Relaxed structures: Pm-3m KTaO3(110) on R3m BaTiO3(11-20)

1 cell of KTaO3(110) on 1 of BaTiO3(11-20), with [001] along [1-10-1]; the film is strained by +0.7% and +0.4% in the plane and −0.3% along its normal. The learned potential PET-MAD placed the film on the substrate, for up to three pairs of terminations. DFT then relaxed up to 6 Å on each side of the interface, with the rest of the substrate held and the rest of the film rigid, and the same atoms of each slab alone.

The interface (7 Ba, 7 K, 42 O, 7 Ta and 7 Ti atoms), relaxed in r2SCAN+rVV10:
70
Lattice="4.0016 0 0 0.0153 5.6645 0 0 0 53.76" pbc="T T F"
O 1.975 4.232 7.314
Ba 3.998 5.642 8.346
O 3.96 2.667 8.489
Ti 2.004 3.031 8.569
O 1.957 1.244 9.829
O 1.97 4.158 9.98
Ti 2.058 0.079 11.287
Ba 4.006 2.823 11.344
O 3.941 5.612 11.291
O 1.961 1.338 12.709
O 1.969 4.17 12.744
O 3.941 2.771 14.14
Ti 2.047 2.886 14.14
Ba 4.014 5.661 14.14
O 1.969 4.17 15.535
O 1.961 1.338 15.571
Ti 2.039 0.054 16.966
Ba 4.007 2.829 16.966
O 3.949 5.604 16.966
O 1.961 1.338 18.362
O 1.969 4.17 18.397
O 3.941 2.771 19.793
Ti 2.047 2.886 19.793
Ba 4.014 5.661 19.793
O 1.96 1.327 21.227
O 1.967 4.161 21.187
Ti 2.049 0.047 22.619
Ba 0.009 2.823 22.624
O 3.938 5.601 22.617
O 1.957 1.331 24.014
O 1.962 4.158 24.06
O 3.914 2.771 25.438
Ba 4.014 5.643 25.41
Ti 2.086 2.857 25.467
O 1.96 1.316 26.849
O 1.972 4.206 26.846
K 3.997 2.792 28.23
Ta 1.998 5.641 28.278
O 3.98 5.604 28.261
O 1.967 1.359 29.676
O 1.973 4.187 29.672
Ta 2.032 2.798 31.075
O 3.968 2.781 31.075
K 3.998 5.621 31.08
O 1.967 1.367 32.477
O 1.976 4.199 32.48
K 3.977 2.791 33.881
Ta 1.984 5.623 33.881
O 3.985 5.623 33.881
O 1.972 1.375 35.285
O 1.98 4.207 35.285
Ta 1.976 2.791 36.689
O 3.977 2.791 36.689
K 3.985 5.623 36.689
O 1.972 1.375 38.094
O 1.98 4.207 38.094
K 3.977 2.791 39.498
Ta 1.984 5.623 39.498
O 3.985 5.623 39.498
O 1.972 1.375 40.902
O 1.98 4.207 40.902
Ta 1.977 2.84 42.312
O 3.977 2.784 42.277
K 3.985 5.624 42.259
O 1.972 1.246 43.596
O 1.977 3.934 43.88
Ta 1.975 0.047 44.991
O 3.983 5.396 45.061
K 3.975 2.705 45.631
O 1.967 1.113 46.427

The strained slab of Pm-3m KTaO3(110) alone (7 K, 21 O and 7 Ta atoms), relaxed in r2SCAN+rVV10:
35
Lattice="4.0016 0 0 0.0153 5.6645 0 0 0 33.6" pbc="T T F"
O 1.972 1.037 7.075
K 3.974 2.639 7.84
O 3.988 5.337 8.456
Ta 1.984 5.654 8.523
O 1.984 3.851 9.575
O 1.975 1.184 9.924
O 3.982 2.743 11.212
Ta 1.955 2.801 11.171
K 3.982 5.592 11.24
O 1.983 4.207 12.53
O 1.976 1.346 12.609
K 3.978 2.788 13.986
Ta 1.985 5.621 13.986
O 3.986 5.621 13.986
O 1.974 1.372 15.391
O 1.981 4.205 15.391
Ta 1.978 2.788 16.795
O 3.978 2.788 16.795
K 3.986 5.621 16.795
O 1.974 1.372 18.199
O 1.981 4.205 18.199
K 3.978 2.788 19.604
Ta 1.985 5.621 19.604
O 3.986 5.621 19.604
O 1.974 1.372 21.008
O 1.981 4.205 21.008
Ta 1.979 2.837 22.418
O 3.978 2.781 22.383
K 3.986 5.621 22.365
O 1.973 1.243 23.702
O 1.978 3.931 23.985
Ta 1.976 0.044 25.097
O 3.985 5.393 25.166
K 3.977 2.702 25.737
O 1.969 1.11 26.533
